Relaxed surfaces of Sc5O2 (C2/c)

Miller indices refer to the conventional cell with roughly a = 14.3 Å, b = 5.6 Å, c = 6.1 Å, beta = 104.7°. A slab's termination, or an adsorbate's site, needn't be the most stable one. Unless it was free, the lattice is the bulk crystal's, which may come from another functional.

A (510) slab (12 O and 30 Sc atoms, net moment 1.6 μB), relaxed in RPBE:
42
Lattice="6.2156 0 0 -1.8482 15.6815 0 0 0 22.4721" pbc="T T F"
O 4.432 4.002 8.159
O 1.155 1.456 8.518
Sc 0.055 3.349 8.513
O 3.772 10.914 8.622
Sc 5.561 0.269 8.716
Sc 0.874 6.719 8.65
Sc 1.946 9.744 8.681
Sc 2.695 12.827 8.738
Sc 3.094 2.601 8.809
Sc 5.008 9.082 8.929
Sc 3.961 5.815 8.964
Sc 0.568 15.289 8.968
Sc -0.552 12.101 9.059
O 0.746 8.432 9.95
O 2.476 14.658 9.961
Sc 4.402 14.082 11.033
Sc 0.982 1.608 11.057
Sc 1.83 4.74 11.06
Sc 2.636 7.821 11.09
Sc 3.694 10.921 11.116
O 3.795 5.855 11.176
O -0.604 12.183 11.296
Sc 4.056 0.748 11.415
Sc 5.004 3.956 11.439
Sc -0.504 7.118 11.357
Sc 0.554 10.217 11.383
Sc 1.36 13.299 11.412
O 0.715 3.38 12.512
O 2.444 9.606 12.522
Sc 3.742 5.937 13.413
Sc 2.623 2.749 13.504
Sc 4.398 8.956 13.543
Sc -0.771 12.223 13.508
Sc 0.496 5.211 13.734
Sc 0.096 15.437 13.663
Sc 5.693 2.087 13.756
Sc 1.244 8.294 13.791
Sc 2.316 11.319 13.822
O -0.582 7.124 13.85
O 3.883 0.901 13.954
Sc 3.136 14.689 13.959
O -1.242 14.036 14.313

A (510) slab with N added as an adsorbate (1 N, 12 O and 30 Sc atoms, net moment 2.2 μB), relaxed in RPBE with the first 27 atoms held:
43
Lattice="6.2156 0 0 -1.8482 15.6815 0 0 0 22.4721" pbc="T T F"
O 4.432 4.002 6.909
O 1.155 1.456 7.268
Sc 0.055 3.349 7.263
Sc 0.874 6.719 7.4
Sc 1.946 9.744 7.431
O 3.772 10.914 7.372
Sc 5.561 0.269 7.466
Sc 2.695 12.827 7.488
Sc 3.094 2.601 7.559
Sc 3.961 5.815 7.714
Sc 5.008 9.082 7.679
Sc 0.568 15.289 7.718
Sc -0.552 12.101 7.809
O 0.746 8.432 8.7
O 2.476 14.658 8.711
Sc 0.982 1.608 9.807
Sc 1.83 4.74 9.81
Sc 2.636 7.821 9.84
Sc 4.402 14.082 9.783
O 3.795 5.855 9.926
Sc 3.694 10.921 9.866
O -0.604 12.183 10.046
Sc -0.504 7.118 10.107
Sc 0.554 10.217 10.133
Sc 4.056 0.748 10.165
Sc 5.004 3.956 10.189
Sc 1.36 13.299 10.162
O 2.536 9.582 11.225
O 0.719 3.38 11.274
Sc 3.778 5.945 12.179
Sc 2.626 2.749 12.254
Sc 4.524 9.065 12.264
Sc -0.772 12.156 12.269
Sc 0.078 15.436 12.4
Sc 5.693 2.079 12.51
Sc 0.521 5.236 12.471
N 0.192 10.218 12.54
O -0.567 7.14 12.581
Sc 1.218 8.363 12.575
Sc 2.113 11.197 12.599
O 3.888 0.881 12.701
Sc 3.079 14.629 12.674
O -1.273 14.037 12.964

A (112) slab (20 O and 50 Sc atoms, net moment 3.9 μB), relaxed in r2SCAN:
70
Lattice="7.6068 0 0 -2.4878 12.3952 0 0 0 27.3775" pbc="T T F"
O 1.202 4.828 8.423
O 1.239 0.753 8.617
O 4.832 5.735 8.649
Sc 2.701 6.088 8.597
Sc 0.548 8.58 8.561
Sc 6.662 1.073 8.661
Sc -1.412 11.036 8.685
Sc 4.643 3.563 8.782
Sc 3.52 0.634 8.947
Sc 1.462 2.898 8.86
Sc 5.196 7.959 8.898
Sc -0.613 5.478 8.974
Sc 3.037 10.385 9.059
O -0.953 9.333 9.945
O 5.104 1.84 9.994
Sc 1.087 0.724 10.972
Sc 4.717 5.721 10.999
Sc 0.694 10.545 10.97
Sc 6.608 3.098 11.088
O -0.615 5.307 11.126
Sc 2.647 8.045 11.121
Sc 5.673 0.133 11.325
Sc -0.424 7.582 11.264
O 2.94 10.304 11.262
Sc 1.603 5.168 11.385
Sc 5.12 9.956 11.42
Sc 3.563 2.522 11.487
O 7.154 1.431 12.461
O 3.19 6.328 12.511
Sc -0.851 5.244 13.392
Sc 1.169 2.63 13.469
Sc 2.735 10.205 13.467
Sc 3.151 0.163 13.588
Sc 4.674 7.624 13.569
O 4.95 9.824 13.626
O 3.4 2.431 13.751
Sc 3.676 4.632 13.809
Sc -2.408 12.092 13.789
Sc 5.615 2.05 13.911
Sc -0.426 9.625 13.908
Sc 1.594 7.011 13.986
O 5.16 5.927 14.867
O 1.196 10.824 14.916
Sc 4.787 9.733 15.89
Sc 3.23 2.299 15.957
Sc -0.86 7.087 15.993
O 5.41 1.951 16.116
Sc 1.167 4.673 16.114
Sc 2.677 12.122 16.052
Sc 5.703 4.21 16.257
O 1.359 6.948 16.251
Sc 1.742 9.157 16.289
Sc 0.049 1.71 16.407
Sc 3.633 6.534 16.378
Sc -0.344 11.531 16.405
O 1.696 2.922 17.433
O 3.246 10.415 17.384
Sc 5.313 1.87 18.319
Sc 1.356 6.777 18.404
Sc 4.83 11.621 18.43
Sc 3.154 4.296 18.479
Sc -0.719 9.357 18.517
Sc 3.707 8.692 18.596
Sc 2.155 1.219 18.692
O 3.518 6.52 18.729
Sc 1.688 11.182 18.717
Sc 0.196 3.675 18.817
Sc 5.649 6.167 18.78
O -0.496 11.503 18.76
O -0.459 7.427 18.955

A (510) slab (20 O and 50 Sc atoms, net moment 5.3 μB), relaxed in r2SCAN:
70
Lattice="6.2037 0 0 -1.8395 15.3784 0 0 0 27.2672" pbc="T T F"
Sc 0.038 3.229 8.513
O 1.182 1.376 8.607
Sc 0.895 6.537 8.631
Sc 1.984 9.504 8.624
O 3.798 10.674 8.62
Sc 5.529 0.246 8.676
Sc 2.688 12.531 8.701
Sc 3.064 2.492 8.843
Sc 5.067 8.885 8.908
Sc 0.586 14.982 8.935
Sc 3.987 5.872 8.991
Sc -0.557 11.853 9.003
O 4.433 3.929 9.059
O 0.758 8.26 9.947
O 2.448 14.356 9.903
Sc 1.024 1.572 10.983
Sc 1.905 4.632 11.031
Sc 2.616 7.674 11.036
Sc 3.691 10.679 11.003
Sc 4.361 13.764 10.977
Sc 5.084 3.857 11.221
O 3.853 5.771 11.177
O -0.611 11.903 11.182
Sc 0.583 10.041 11.289
Sc 1.257 13.079 11.326
Sc 4.1 0.704 11.408
Sc -0.492 7.013 11.353
O 0.748 3.314 12.422
O 2.438 9.459 12.401
Sc 3.683 5.743 13.423
Sc 4.335 8.877 13.434
Sc -0.862 12.051 13.427
Sc 2.643 2.757 13.487
Sc 0.149 15.064 13.486
O -0.676 6.932 13.609
O 3.886 0.918 13.658
Sc 5.731 2.107 13.844
Sc 0.567 5.093 13.78
Sc 1.221 8.165 13.781
Sc 2.232 11.177 13.84
Sc 3.239 14.351 13.833
O 2.461 4.536 14.846
O -1.068 13.769 14.867
Sc 3.701 0.837 15.914
Sc 5.314 7.146 15.859
Sc 0.113 10.15 15.942
Sc 4.329 3.993 16.046
Sc 0.787 13.187 15.978
O 5.56 2.079 16.091
O 1.981 11.326 16.085
Sc 0.594 0.176 16.231
Sc 1.305 3.218 16.237
Sc 2.186 6.278 16.284
Sc 3.213 9.465 16.29
Sc 3.883 12.549 16.264
O 0.612 14.968 17.32
O 5.126 8.872 17.364
O 4.98 3.921 18.208
Sc 5.426 1.978 18.276
Sc 0.785 8.246 18.333
Sc 1.927 11.376 18.264
Sc 0.146 5.358 18.424
Sc 2.507 14.343 18.359
Sc 2.315 1.313 18.636
Sc 3.884 7.604 18.591
Sc 4.886 10.698 18.566
O 3.776 12.555 18.647
Sc -0.614 13.724 18.643
O 2.028 6.474 18.66
Sc 3.172 4.621 18.754

A (22-1) slab (20 O and 50 Sc atoms, net moment 0.9 μB), relaxed in r2SCAN:
70
Lattice="7.6068 0 0 -2.6125 12.6227 0 0 0 27.1617" pbc="T T F"
Sc 3.407 1.803 8.519
Sc 4.744 9.065 8.541
Sc 2.712 11.912 8.523
O 5.506 1.509 8.63
O 3.485 3.907 8.647
Sc -0.859 6.627 8.596
Sc 1.316 4.218 8.658
Sc 0.058 1.331 8.913
Sc 1.636 8.637 8.907
O 1.292 10.59 8.87
Sc -0.536 11.345 8.917
Sc 5.752 3.729 9.033
Sc 3.767 6.064 8.957
O -0.313 5.062 9.926
O 5.301 7.494 9.943
Sc 1.263 6.366 10.885
Sc -0.805 8.855 10.872
Sc 5.308 1.215 10.958
Sc 3.317 3.713 10.967
Sc 4.78 11.411 10.973
O 1.443 8.656 11.088
O -0.556 11.062 11.059
Sc 2.235 0.705 11.328
Sc 0.185 3.403 11.346
Sc 3.664 8.312 11.273
Sc 1.673 10.874 11.255
Sc 5.781 5.877 11.389
O 3.814 2.024 12.412
O 3.16 12.188 12.364
Sc 7.372 0.9 13.317
Sc 5.344 3.378 13.306
Sc 1.191 8.373 13.346
Sc 3.301 5.913 13.443
Sc -0.787 10.815 13.36
O -0.052 3.158 13.59
O 5.54 5.575 13.572
Sc 2.187 2.82 13.719
Sc 4.297 0.36 13.815
Sc 5.723 7.832 13.844
Sc 3.662 10.541 13.801
Sc 0.144 5.355 13.855
O 1.674 6.709 14.75
O -0.284 9.167 14.797
Sc -0.293 2.856 15.773
Sc 5.303 5.33 15.816
Sc 3.253 8.028 15.833
Sc 1.824 0.421 15.889
Sc 1.202 10.482 15.907
O 4.045 0.077 16.073
O 3.432 10.293 16.103
Sc 2.171 5.02 16.195
Sc 0.18 7.518 16.203
Sc -1.905 9.945 16.189
Sc 4.225 2.367 16.277
Sc 3.681 12.5 16.289
O 0.187 1.239 17.219
O 5.801 3.67 17.235
Sc -0.264 5.004 18.129
Sc 1.722 2.669 18.205
Sc 5.43 7.402 18.249
Sc 3.412 10.011 18.245
Sc 3.852 0.096 18.255
O 1.584 10.765 18.292
Sc 4.173 4.515 18.504
O 2.003 4.826 18.515
O -0.018 7.224 18.532
Sc 6.347 2.106 18.566
Sc 2.081 6.93 18.643
Sc 0.164 9.444 18.638
Sc -1.869 12.291 18.621

A (112) slab (20 O and 50 Sc atoms, net moment 0.9 μB), relaxed in r2SCAN with the first 28 atoms held:
70
Lattice="7.6068 0 0 -2.4878 12.3952 0 0 0 26.3914" pbc="T T F"
O -0.948 9.348 11.427
O 5.186 1.819 11.496
Sc 1.137 0.74 12.413
Sc 4.725 5.689 12.478
Sc 0.682 10.519 12.476
Sc 6.658 3.123 12.567
O -0.676 5.339 12.636
Sc 2.65 8.048 12.619
Sc 5.68 0.143 12.838
Sc -0.407 7.614 12.786
O 2.919 10.322 12.769
Sc 1.561 5.143 12.929
Sc 5.125 9.972 12.927
Sc 3.594 2.526 12.992
O 7.152 1.447 13.909
O 3.192 6.314 13.978
Sc -0.857 5.235 14.895
Sc 1.176 2.618 14.957
Sc 4.664 7.617 15.049
Sc 2.731 10.184 14.96
Sc 3.144 0.147 15.101
O 4.937 9.834 15.117
O 3.413 2.422 15.251
Sc 3.686 4.638 15.319
Sc -2.401 12.108 15.268
Sc 5.619 2.071 15.409
Sc -0.433 9.637 15.411
Sc 1.6 7.02 15.474
Sc 4.743 1.534 7.572
Sc 2.54 3.995 7.594
O 6.85 1.254 7.684
Sc 0.584 6.544 7.705
O 0.779 8.689 7.653
Sc -1.396 8.988 7.656
Sc 4.128 11.443 7.777
Sc -0.414 3.444 7.937
Sc 1.049 10.871 7.886
Sc 1.386 1.001 8.017
Sc 3.039 8.537 7.966
Sc 5.028 5.91 8.056
O 1.045 4.834 8.965
O 4.657 9.726 9.012
Sc 6.718 1.211 10.011
Sc 2.693 6.028 9.976
Sc 0.628 8.623 9.973
Sc 4.661 3.541 10.115
Sc -1.443 11.038 10.084
O 1.358 0.83 10.181
Sc 1.555 3.088 10.305
O 4.934 5.809 10.262
Sc 5.17 8.028 10.344
Sc 3.597 0.664 10.374
Sc -0.489 5.474 10.435
Sc 3.091 10.419 10.515
O 5.208 5.921 16.397
O 1.206 10.804 16.439
Sc 3.343 2.284 17.429
Sc 4.825 9.756 17.36
Sc -0.822 7.104 17.467
Sc 5.695 4.205 17.613
Sc 1.253 4.838 17.578
Sc 2.65 12.125 17.598
O 5.493 1.994 17.737
Sc 3.649 6.654 17.711
Sc 0.018 1.776 17.829
Sc 1.595 9.165 17.768
Sc -0.354 11.672 17.762
O 1.487 7.025 17.853
O 1.58 2.938 18.094
O 3.169 10.275 18.307

A (510) slab (20 O and 50 Sc atoms, net moment 3.3 μB), relaxed in r2SCAN with the first 28 atoms held:
70
Lattice="6.2037 0 0 -1.8395 15.3784 0 0 0 26.213" pbc="T T F"
Sc 0.974 1.618 10.957
Sc 1.969 4.619 11.008
Sc 2.649 7.689 11.029
Sc 3.662 10.739 10.977
Sc 4.343 13.835 10.985
O 3.877 5.831 11.201
O -0.668 11.882 11.161
Sc 0.561 10.024 11.332
Sc 4.076 0.717 11.405
Sc 5.071 3.878 11.376
Sc -0.453 6.974 11.385
Sc 1.241 13.094 11.354
O 2.434 9.481 12.355
O 0.776 3.301 12.459
Sc 3.662 5.807 13.43
Sc 4.343 8.904 13.438
Sc -0.866 12.065 13.409
Sc 2.649 2.757 13.482
Sc 0.129 15.066 13.46
O -0.668 6.951 13.613
O 3.877 0.899 13.654
Sc 5.751 2.043 13.837
Sc 0.561 5.093 13.785
Sc 1.241 8.162 13.807
Sc 3.231 14.325 13.829
Sc 2.236 11.164 13.858
O 2.434 4.549 14.808
O -1.064 13.748 14.912
O 0.813 13.077 8.13
O 1.143 1.406 8.622
Sc -0.016 3.303 8.595
Sc 0.912 6.531 8.633
O 3.771 10.705 8.609
Sc 5.503 0.319 8.709
Sc 2.008 9.471 8.661
Sc 2.662 12.58 8.667
Sc 3.016 2.528 8.827
Sc 5.081 8.877 8.918
Sc 0.547 14.946 8.852
Sc 4.017 5.889 8.996
Sc -0.557 11.875 8.959
O 4.369 3.94 9.209
O 2.414 14.396 9.888
O 0.776 8.247 9.965
Sc 3.686 0.842 15.905
Sc 5.319 7.134 15.871
Sc 4.337 3.968 15.963
Sc 0.109 10.145 15.955
Sc 0.801 13.184 15.97
O 5.54 2.052 16.07
O 1.984 11.319 16.095
Sc 0.571 0.163 16.251
Sc 1.252 3.226 16.264
Sc 2.195 6.247 16.29
Sc 3.208 9.442 16.295
Sc 3.893 12.53 16.275
O 0.606 14.964 17.315
O 5.13 8.855 17.374
Sc 5.386 2.077 18.263
Sc 0.8 8.192 18.327
Sc 1.922 11.372 18.275
Sc 0.082 5.307 18.373
Sc 2.524 14.35 18.351
Sc 2.341 1.323 18.629
O 2.039 6.407 18.628
Sc 3.91 7.55 18.59
Sc 4.885 10.668 18.58
O 3.782 12.54 18.647
Sc -0.592 13.692 18.645
Sc 3.138 4.547 18.737

A (22-1) slab (20 O and 50 Sc atoms, net moment 0.1 μB), relaxed in r2SCAN with the first 24 atoms held:
70
Lattice="7.6068 0 0 -2.6125 12.6227 0 0 0 26.1956" pbc="T T F"
O 1.671 6.706 11.358
O -0.296 9.146 11.435
Sc 3.263 8.046 12.327
Sc 1.238 10.505 12.324
Sc -0.324 2.828 12.394
Sc 5.27 5.296 12.417
Sc 1.801 0.386 12.451
O 4.038 0.061 12.59
O 3.444 10.286 12.639
Sc 2.213 5.051 12.813
Sc 0.199 7.519 12.836
Sc -1.926 9.961 12.779
Sc 4.22 2.301 12.903
Sc 3.632 12.465 12.906
O 0.171 1.202 13.795
O 5.811 3.641 13.872
Sc 1.762 2.542 14.764
Sc -0.262 5.001 14.761
Sc 3.17 9.946 14.83
Sc 5.295 7.504 14.888
Sc 1.157 12.414 14.854
O -0.074 7.18 15.027
O 1.944 4.782 15.076
Sc 4.181 4.457 15.216
Sc -0.71 8.92 7.54
Sc 5.251 1.163 7.635
Sc 3.204 3.63 7.588
Sc 1.178 6.371 7.576
O 1.369 8.606 7.677
O -0.627 11.03 7.681
Sc 4.81 11.34 7.69
Sc 3.543 8.419 7.933
Sc 2.267 0.586 8.001
Sc 0.142 3.235 7.986
Sc 5.706 5.848 8.007
Sc 1.641 10.86 8.064
O 3.19 12.193 8.949
O 3.801 2.025 8.973
Sc 7.375 0.886 9.904
Sc 5.344 3.388 9.873
Sc 3.295 5.918 9.995
Sc 1.191 8.334 9.973
Sc -0.792 10.835 9.995
O 5.54 5.588 10.145
O -0.033 3.141 10.183
Sc 2.18 2.828 10.325
Sc 4.301 0.397 10.411
Sc 0.15 5.336 10.4
Sc 5.737 7.832 10.38
Sc 3.685 10.525 10.37
Sc -1.955 12.167 15.246
Sc 6.279 2.024 15.275
Sc 2.175 6.984 15.293
Sc 0.081 9.46 15.302
O 3.666 8.338 16.241
O 1.664 10.778 16.268
Sc 5.208 9.729 17.249
Sc 3.209 12.135 17.199
Sc 1.871 4.449 17.292
Sc -0.246 7.133 17.273
Sc 3.835 1.947 17.368
Sc 0.04 11.559 17.512
O 6.09 1.806 17.631
Sc 6.162 3.997 17.629
Sc 4.188 6.776 17.626
Sc 2.21 9.21 17.596
O -2.1 11.937 17.612
Sc 0.574 1.417 17.705
O 0.087 5.219 17.785
O 2.084 2.626 18.163

A (20-1) slab (8 O and 20 Sc atoms, net moment 0.3 μB), relaxed in r2SCAN with the first 14 atoms held:
28
Lattice="5.5078 0 0 2.7539 8.1205 0 0 0 24.1669" pbc="T T F"
Sc 2.355 2.385 10.087
Sc 5.094 7.32 10.066
Sc 5.109 0.735 10.237
Sc 2.251 5.62 10.162
Sc 5.094 3.92 10.259
O 4.095 2.293 11.485
O 6.92 7.28 11.455
Sc 3.153 0.718 12.703
Sc 5.922 5.653 12.682
Sc 3.257 3.953 12.778
Sc 5.922 2.253 12.875
Sc 3.153 7.188 12.853
O 1.413 0.626 14.101
O 4.095 5.613 14.071
Sc 3.12 0.78 7.501
Sc 3.072 4.062 7.528
Sc 3.155 7.383 7.541
Sc 5.923 2.399 7.628
Sc 5.901 5.56 7.672
O 1.354 0.8 8.846
O 1.375 3.962 8.867
Sc 5.169 7.193 15.282
Sc 2.233 2.339 15.422
Sc 5.151 4.024 15.356
Sc 5.133 0.544 15.5
Sc 2.372 5.554 15.606
O 1.401 3.917 16.284
O 6.876 7.143 16.314

A (221) slab (20 O and 50 Sc atoms, net moment 2 μB), relaxed in r2SCAN:
70
Lattice="7.6068 0 0 1.0064 13.5375 0 0 0 25.9557" pbc="T T F"
Sc 5.872 11.146 7.427
Sc 2.271 10.777 7.549
O 7.876 11.284 7.718
Sc 6.456 7.039 8.071
Sc 2.275 7.472 8.054
Sc 2.921 3.482 8.341
Sc 6.325 3.591 8.504
O 2.598 5.486 8.465
Sc 3.687 13.334 8.813
Sc 8.177 13.092 8.855
O 6.682 1.621 8.976
O 2.251 9.419 9.117
Sc 4.571 9.203 9.423
Sc 7.651 9.747 9.39
O 6.412 5.59 9.729
Sc 0.984 5.257 9.843
Sc 4.221 5.901 9.784
Sc 5.007 1.362 10.24
Sc 0.683 2.13 10.291
O 2.036 13.488 10.405
Sc 2.532 11.261 10.638
Sc 5.683 11.763 10.752
O 6.186 9.588 11.018
Sc 6.661 7.442 11.139
Sc 2.144 8.146 11.07
O 0.837 3.93 11.605
Sc 6.242 4.294 11.594
Sc 3.061 3.593 11.712
Sc 2.669 0.325 11.955
O 4.911 0.044 12.106
Sc 8.117 13.203 12.063
Sc 4.581 9.376 12.57
Sc 7.673 10.076 12.585
O 8.139 7.939 12.763
Sc 1.075 5.752 12.934
Sc 4.169 6.193 13.021
O 4.712 4.007 13.192
Sc 5.177 1.87 13.371
Sc 0.662 2.57 13.385
O 7.94 11.901 13.849
Sc 5.74 12.28 13.893
Sc 2.575 11.621 14.001
Sc 2.183 8.353 14.244
Sc 6.608 7.652 14.362
O 4.407 8.016 14.351
Sc 6.19 4.504 14.816
O 6.665 2.357 14.938
Sc 3.1 3.8 14.885
Sc 7.168 0.183 15.204
Sc 2.712 0.685 15.317
O 4.214 11.995 15.551
Sc 4.56 9.815 15.664
Sc 7.843 10.584 15.715
Sc 4.26 6.689 16.113
Sc 1.023 6.044 16.172
O 6.438 6.356 16.227
Sc 0.672 2.742 16.533
Sc 5.199 2.198 16.566
O 2.993 2.527 16.839
O 6.169 10.324 16.98
Sc 2.564 12.149 17.143
Sc 5.68 12.392 17.101
O 2.646 6.46 17.49
Sc 6.526 8.355 17.452
Sc 2.323 8.464 17.615
Sc 2.969 4.474 17.902
Sc 6.395 4.906 17.885
O 4.975 0.661 18.237
Sc 2.973 1.168 18.407
Sc 6.979 0.8 18.529

A (20-1) slab (8 O and 20 Sc atoms, net moment 0.1 μB), relaxed in r2SCAN:
28
Lattice="5.5078 0 0 2.7539 8.1205 0 0 0 25.3332" pbc="T T F"
O 1.447 3.98 7.81
Sc 2.421 2.454 8.648
Sc 2.224 5.601 8.662
Sc 5.116 7.197 8.739
Sc 5.207 3.838 8.772
Sc 5.045 0.687 8.862
O 4.118 2.301 10.059
O 6.881 7.231 10.057
Sc 3.105 0.722 11.264
Sc 3.285 3.952 11.344
Sc 5.933 5.635 11.312
Sc 5.907 2.237 11.433
Sc 3.123 7.161 11.449
O 1.382 0.638 12.683
O 4.126 5.601 12.651
Sc 5.109 4.001 13.9
Sc 5.139 7.198 13.884
Sc 5.083 0.604 14.021
Sc 2.223 2.287 13.989
Sc 2.403 5.517 14.069
O 1.39 3.938 15.274
O 6.889 7.128 15.276
Sc 5.971 5.552 16.471
Sc 5.809 2.401 16.561
Sc 3.145 7.162 16.594
Sc 3.284 0.638 16.671
Sc 3.087 3.785 16.686
O 4.061 2.259 17.523

A (10-1) slab (16 O and 40 Sc atoms), relaxed in r2SCAN:
56
Lattice="5.5078 0 0 0 13.9269 0 0 0 26.343" pbc="T T F"
Sc 4.911 3.369 7.545
Sc 3.35 10.333 7.545
Sc 2.27 1.795 8.117
Sc 0.484 8.758 8.118
O 4.276 5.207 8.193
O 3.986 12.171 8.193
Sc 4.86 0.157 8.448
Sc 3.401 7.12 8.448
O 4.148 2.306 9.141
O 4.114 9.269 9.142
Sc 0.418 5.684 9.38
Sc 2.336 12.648 9.38
Sc 3.091 4.248 9.76
Sc 5.17 11.211 9.76
Sc 0.389 2.716 10.498
Sc 2.365 9.68 10.498
Sc 3.184 1.269 10.919
Sc 5.078 8.233 10.92
O 1.397 4.69 11.085
O 1.357 11.653 11.085
Sc 2.273 6.706 11.627
Sc 0.48 13.67 11.627
O 1.353 1.732 12.238
O 1.401 8.696 12.239
Sc 5.114 5.135 12.388
Sc 3.148 12.098 12.389
Sc 2.378 3.65 12.761
Sc 0.376 10.613 12.762
Sc 5.132 2.189 13.581
Sc 3.13 9.153 13.582
Sc 2.36 0.704 13.954
Sc 0.394 7.667 13.955
O 4.107 4.106 14.104
O 4.155 11.07 14.105
Sc 3.234 6.096 14.716
Sc 5.028 13.06 14.716
O 4.151 1.149 15.258
O 4.11 8.113 15.258
Sc 0.43 4.57 15.423
Sc 2.324 11.533 15.424
Sc 3.143 3.122 15.845
Sc 5.119 10.086 15.845
Sc 0.337 1.591 16.583
Sc 2.416 8.555 16.583
Sc 3.171 0.154 16.963
Sc 5.09 7.118 16.963
O 1.394 3.534 17.201
O 1.359 10.497 17.202
Sc 2.107 5.682 17.895
Sc 0.647 12.646 17.895
O 1.522 0.632 18.15
Sc 5.024 4.044 18.225
O 1.232 7.595 18.15
Sc 3.238 11.007 18.226
Sc 2.158 2.47 18.798
Sc 0.596 9.433 18.798

A (31-1) slab (16 O and 40 Sc atoms, net moment 4.9 μB), relaxed in r2SCAN:
56
Lattice="8.2959 0 0 1.4351 8.4538 0 0 0 27.6293" pbc="T T F"
Sc 2.627 4.598 7.46
O 4.819 4.96 7.499
Sc 6.806 5.796 7.487
O 8.927 5.456 7.589
Sc 1.429 1.475 8.146
Sc 5.399 3.191 8.317
Sc 1.216 6.978 8.825
Sc 4.312 0.254 9.031
Sc 8.466 4.02 9.29
Sc 4.465 5.933 9.494
O 5.099 1.955 10.089
O 0.873 2.056 10.142
Sc 7.167 1.176 10.163
Sc 2.991 2.951 10.194
Sc 1.724 0.071 10.836
Sc 7.297 6.739 10.821
O 5.203 7.642 10.797
O 9.401 7.674 10.842
Sc 5.824 3.758 11.324
Sc 1.798 5.652 11.61
Sc 4.544 0.916 12.026
Sc 0.635 2.733 12.272
Sc 4.795 6.413 12.661
Sc 9.093 8.34 12.954
Sc 3.469 3.571 13.474
O 1.393 4.406 13.467
O 5.497 4.437 13.501
Sc 7.585 5.313 13.521
Sc 2.223 0.723 14.108
O 4.311 1.6 14.129
O 8.415 1.63 14.163
Sc 6.339 2.465 14.156
Sc 2.15 6.15 14.676
Sc 6.448 8.077 14.968
Sc 0.877 3.303 15.358
Sc 5.264 5.12 15.604
Sc 8.01 0.384 16.019
Sc 3.983 2.278 16.305
Sc 8.084 5.965 16.794
O 1.842 6.816 16.787
O 6.04 6.848 16.832
Sc 3.945 7.751 16.809
Sc 6.817 3.085 17.435
O 8.934 3.98 17.487
O 4.709 4.082 17.54
Sc 2.641 4.86 17.467
Sc 5.342 0.104 18.135
Sc 1.342 2.016 18.339
Sc 5.495 5.782 18.598
Sc 1.731 7.512 18.804
Sc 4.408 2.845 19.312
Sc 8.379 4.562 19.484
O 0.881 0.58 20.041
Sc 3.002 0.24 20.142
O 4.989 1.077 20.13
Sc 7.18 1.438 20.17
